Ag2SiS2Te (Imm2)

This crystal was built from Ag2SnS2Te (Imm2; itself a constructed crystal) by replacing Sn by Si.

Method
r2SCAN: meta-GGA DFT (our DFT code), gave the structure
HSE06: hybrid DFT (our DFT code), at the r2SCAN geometry

Computing times, on virtual CPUs of a shared AMD EPYC server
Method | k-points | One run
r2SCAN (our DFT code) | 10×10×10 | 2.9 min on 1 CPU
SCAN (VASP) | 10×10×10 | not given
TASK (VASP) | 10×10×10 | not given
HSE06 (our DFT code) | 10×10×10 | 76 s on 16 CPUs
One run is the wall time to compute the 6-atom cell from scratch, at fixed geometry with those k-points, plus any analysis of its bands, orbitals and charges, which differs between methods.

Spin-orbit coupling is left out of the properties listed below, though the crystal holds Te. The formation energy's elemental references include the S8 molecule. For the thermal conductivity, force constants were fitted to randomly displaced supercells, with k-meshes of their own, for the phonons' Boltzmann equation with three-phonon, four-phonon and isotope scattering. The crystal is perfect, ordered and at its 0 K volume, and conduction and scattering by electrons are left out. With r2SCAN or PBEsol, half of about 90 measured crystals came within a fifth and nine in ten within a factor of 2, not counting the softest and most anharmonic, for which no value is given. Heat that tunnels between modes is added, by Wigner's formula. A random alloy can conduct several times less than an ordered one, and tens of times less if its masses differ widely. A learned potential lacks long-range dipole forces, and is typically 10 to 25% from DFT.

Structure
The crystal is orthorhombic (Imm2). Its primitive cell in JSON:
{"lattice_angstrom": [[-4.0333, 0.0, 0.0], [0.0, 0.0, -6.1386], [2.0166, -5.9194, -3.0693]], "species": ["S", "S", "Ag", "Ag", "Si", "Te"], "fractional": [[0.1523, 0.1068, 0.3046], [0.8477, 0.4114, 0.6954], [0.3233, 0.6852, 0.6467], [0.6767, 0.3319, 0.3533], [0.0, 0.0855, 0.0], [0.5, 0.8179, 0.0]]}

Stability
At 0 K, r2SCAN finds no imaginary vibration at the zone centre.

Properties
Property | r2SCAN | HSE06
Band gap (eV) | 1.15 | 1.69
Formation energy (eV/atom) | −0.344 | n/a
Volume per atom (Å³) | 24.43 | n/a
Mean lattice thermal conductivity at 300 K (W/(m K)) | 0.766 | n/a

In r2SCAN the gap is direct; the valence edge is mainly S p and Ag d. LDA in the program VASP disagrees on the band gap, giving 0.63 eV. PBEsol in our DFT code disagrees on the band gap, giving 0.64 eV.